Relaxed crystal structures

Rb2PdF4 (P4/mmm), relaxed in r2SCAN:
{"group": "P4/mmm", "cell": {"a": 6.309, "c": 3.667}, "sites": [["Rb", "2e", 0, 0.5, 0.5], ["Pd", "1a", 0, 0, 0], ["F", "4j", 0.2209, 0.2209, 0]]}

PdGeF8 (C2/c), relaxed in r2SCAN:
{"group": "C2/c", "cell": {"a": 9.329, "b": 5.723, "c": 9.19, "beta": 89.42}, "sites": [["Pd", "4e", 0, 0.0175, 0.25], ["Ge", "4d", 0.25, 0.25, 0.5], ["F", "8f", 0.1627, 0.0152, 0.381], ["F", "8f", 0.0945, 0.7642, 0.1291], ["F", "8f", 0.0892, 0.2402, 0.1362], ["F", "8f", 0.1666, 0.4695, 0.4092]]}

K3Pd2F12 (P-4m2), relaxed in r2SCAN:
{"group": "P-4m2", "cell": {"a": 5.892, "c": 8.02}, "sites": [["K", "1a", 0, 0, 0], ["K", "1b", 0.5, 0.5, 0], ["K", "1d", 0, 0, 0.5], ["Pd", "2g", 0, 0.5, 0.2465], ["F", "2g", 0, 0.5, 0.0095], ["F", "2g", 0, 0.5, 0.4802], ["F", "8l", 0.2231, 0.2672, 0.241]]}

PdGeF8 (C2/c), relaxed in PBE:
{"group": "C2/c", "cell": {"a": 9.257, "b": 6.208, "c": 9.562, "beta": 88.83}, "sites": [["Pd", "4e", 0, 0.0249, 0.25], ["Ge", "4d", 0.25, 0.25, 0.5], ["F", "8f", 0.1566, 0.025, 0.3868], ["F", "8f", 0.1016, 0.7824, 0.1394], ["F", "8f", 0.1002, 0.2317, 0.1457], ["F", "8f", 0.1523, 0.4547, 0.4267]]}
